Relaxed structures from a DFT study of these cases:
- the reaction La* + F* + SiCl4(g) → LaCl* + SiFCl3(g) at a top La atom (originally bonded to 9 F) on LaF3(0001)
- the etch reaction LaF3(s) + HCl(g) → LaF2Cl(g) + HF(g) of bulk LaF3 (P-3c1)
- the reaction La* + 3 F* + HCl(g) → La vacancy + LaF2Cl(g) + HF(g) at a top La atom (originally bonded to 9 F) on LaF3(0001)
- the reaction La* + 3 F* + SiCl4(g) → La vacancy + LaF2Cl(g) + SiFCl3(g) at a top La atom (originally bonded to 9 F) on LaF3(0001)
- a top La atom (originally bonded to 9 F) carrying 1 Cl (the surface has 1 F fewer) on LaF3(0001)
- the reaction LaCl* + 2 F* → La vacancy + LaF2Cl(g) at a top La atom (originally bonded to 9 F) on LaF3(0001)
- the reaction La* + 3 F* → La vacancy + LaF3(g) at a top La atom (originally bonded to 9 F) on LaF3(0001)
- the reaction La* + F* + HCl(g) → LaCl* + HF(g) at a top La atom (originally bonded to 9 F) on LaF3(0001)

They can include metastable forms and reference structures, such as a clean host or a free molecule. Learned potentials proposed many of the starting structures, and made any amorphous part.

A slab (ClF80La27), relaxed in r2SCAN+rVV10 with the first 24 atoms held:
108
Lattice="12.3864 0 0 6.1932 10.727 0 0 0 30" pbc="T T F"
F 9.851 0.834 6.003
F 6.738 0.966 6.004
F 1.99 1.778 6.003
F 3.66 4.408 6.004
F 12.938 4.535 6
F 8.18 5.353 6.004
F 9.845 7.982 6
F 6.738 8.114 6.003
F 14.376 8.937 6
F 10.323 3.577 6.57
F 16.513 7.152 6.57
F 10.322 10.725 6.57
F 0 0 7.025
F 6.193 3.575 7.03
F 12.386 7.151 7.018
La 8.314 2.275 7.205
La 4.007 2.389 7.205
La 12.455 2.486 7.204
La 14.505 5.848 7.205
La 10.198 5.968 7.205
La 6.259 6.062 7.205
La 8.312 9.424 7.204
La 16.392 9.543 7.204
La 12.455 9.638 7.205
F 14.446 3.57 8.01
F 8.255 7.159 8.011
F 14.457 10.724 8.005
F 2.277 0.894 8.407
F 5.845 1.169 8.423
F 10.468 1.521 8.411
F 8.453 4.472 8.407
F 12.024 4.725 8.419
F 4.283 5.082 8.398
F 14.661 8.054 8.411
F 5.835 8.312 8.415
F 10.47 8.671 8.418
F 8.145 2.118 9.616
F 12.648 2.339 9.612
F 3.962 2.611 9.607
F 14.325 5.697 9.586
F 6.469 5.982 9.606
F 10.148 6.195 9.597
F 8.099 9.325 9.631
F 12.688 9.57 9.605
F 16.398 9.787 9.62
F 10.31 3.589 10.407
F 16.504 7.139 10.377
F 10.349 10.724 10.392
F 12.384 7.157 10.744
La 2.118 1.194 10.832
La 10.291 1.231 10.845
F 6.186 3.571 10.752
La 12.388 4.729 10.841
La 4.082 4.777 10.807
La 8.282 4.794 10.826
La 6.172 8.287 10.844
La 10.285 8.359 10.839
La 14.484 8.364 10.828
La 6.214 1.149 10.861
F 6.195 10.717 10.981
F 14.43 3.552 11.227
F 8.249 7.179 11.252
F 14.475 10.716 11.304
F 14.537 6.198 12.028
F 4.286 2.114 12.087
F 12.067 2.455 12.076
F 8.352 2.625 12.089
F 10.497 5.763 12.055
F 5.891 5.936 12.077
F 16.612 9.206 12.082
F 12.117 9.506 12.065
F 8.517 9.803 12.114
F 3.683 4.432 13.155
F 8.176 5.293 13.171
F 10.192 0.889 13.279
F 6.62 1.007 13.297
F 1.888 1.531 13.269
F 12.684 4.759 13.297
F 10.193 8.092 13.301
F 6.557 8.348 13.282
F 14.288 8.529 13.285
F 10.224 3.581 13.691
F 4.18 7.056 13.699
F 4.213 0.097 13.822
F 6.173 3.573 14.149
La 14.569 5.962 14.435
La 8.314 2.312 14.513
La 3.98 2.432 14.486
La 12.23 2.471 14.475
La 10.243 5.853 14.457
La 6.238 6.011 14.494
La 16.53 9.343 14.471
La 8.43 9.608 14.505
La 12.351 9.561 14.46
F 12.384 7.117 14.721
F 6.199 10.711 14.747
F 14.532 10.589 15.039
F 14.327 3.607 15.134
F 8.309 7.226 15.125
F 4.28 5.019 15.535
F 8.396 4.498 15.552
F 2.521 0.906 15.694
F 10.332 1.802 15.713
F 11.68 4.484 15.708
F 15.008 7.891 15.699
F 5.656 8.01 15.712
F 10.435 8.982 15.715
Cl 5.979 1.294 16.284

A slab (ClF80La27), relaxed in r2SCAN+rVV10 with the first 24 atoms held:
108
Lattice="12.3864 0 0 6.1932 10.727 0 0 0 30" pbc="T T F"
F 9.851 0.834 6.003
F 6.738 0.966 6.004
F 1.99 1.778 6.003
F 3.66 4.408 6.004
F 12.938 4.535 6
F 8.18 5.353 6.004
F 9.845 7.982 6
F 6.738 8.114 6.003
F 14.376 8.937 6
F 10.323 3.577 6.57
F 16.513 7.152 6.57
F 10.322 10.725 6.57
F 0 0 7.025
F 6.193 3.575 7.03
F 12.386 7.151 7.018
La 8.314 2.275 7.205
La 4.007 2.389 7.205
La 12.455 2.486 7.204
La 14.505 5.848 7.205
La 10.198 5.968 7.205
La 6.259 6.062 7.205
La 8.312 9.424 7.204
La 16.392 9.543 7.204
La 12.455 9.638 7.205
F 2.06 3.57 8.009
F 8.254 7.159 8.01
F 14.458 10.725 8.004
F 2.276 0.892 8.408
F 5.845 1.17 8.423
F 10.469 1.522 8.412
F 8.452 4.471 8.407
F 12.024 4.727 8.419
F 4.284 5.082 8.398
F 14.66 8.053 8.411
F 5.834 8.313 8.415
F 10.471 8.67 8.419
F 8.145 2.117 9.617
F 12.65 2.343 9.612
F 3.961 2.611 9.607
F 14.329 5.692 9.586
F 6.47 5.982 9.606
F 10.142 6.195 9.597
F 8.101 9.321 9.63
F 12.691 9.574 9.604
F 16.394 9.787 9.62
F 10.312 3.59 10.409
F 16.504 7.139 10.379
F 10.348 10.722 10.394
F 12.384 7.157 10.73
La 2.118 1.194 10.833
La 10.291 1.23 10.845
F 6.186 3.57 10.751
La 12.391 4.729 10.843
La 4.081 4.778 10.806
La 8.282 4.794 10.826
La 6.173 8.287 10.844
La 10.284 8.357 10.84
La 14.483 8.365 10.829
La 6.214 1.148 10.861
F 6.195 10.717 10.972
F 14.431 3.552 11.231
F 8.248 7.178 11.256
F 14.475 10.717 11.308
F 14.531 6.197 12.028
F 4.285 2.114 12.086
F 12.07 2.451 12.075
F 8.353 2.625 12.09
F 10.5 5.768 12.055
F 5.893 5.935 12.076
F 16.615 9.21 12.082
F 12.12 9.501 12.063
F 8.512 9.801 12.113
F 3.687 4.434 13.156
F 8.176 5.29 13.172
F 10.195 0.89 13.278
F 6.615 1.01 13.296
F 1.888 1.527 13.269
F 12.685 4.756 13.296
F 10.193 8.093 13.301
F 6.555 8.348 13.282
F 14.29 8.529 13.283
F 10.227 3.581 13.687
F 4.179 7.058 13.695
F 4.211 0.094 13.819
F 6.173 3.575 14.158
La 14.57 5.961 14.435
La 8.315 2.313 14.511
La 3.981 2.429 14.484
La 12.231 2.471 14.474
La 10.244 5.851 14.458
La 6.236 6.013 14.492
La 16.529 9.345 14.471
La 8.429 9.607 14.505
La 12.35 9.56 14.46
F 12.384 7.117 14.719
F 6.2 10.711 14.747
F 14.531 10.591 15.036
F 14.329 3.605 15.132
F 8.308 7.225 15.124
F 4.276 5.031 15.536
F 8.408 4.493 15.553
F 2.523 0.903 15.695
F 10.332 1.802 15.712
F 11.683 4.483 15.707
F 15.007 7.894 15.698
F 5.654 8.011 15.712
F 10.436 8.981 15.715
Cl 5.978 1.294 16.283
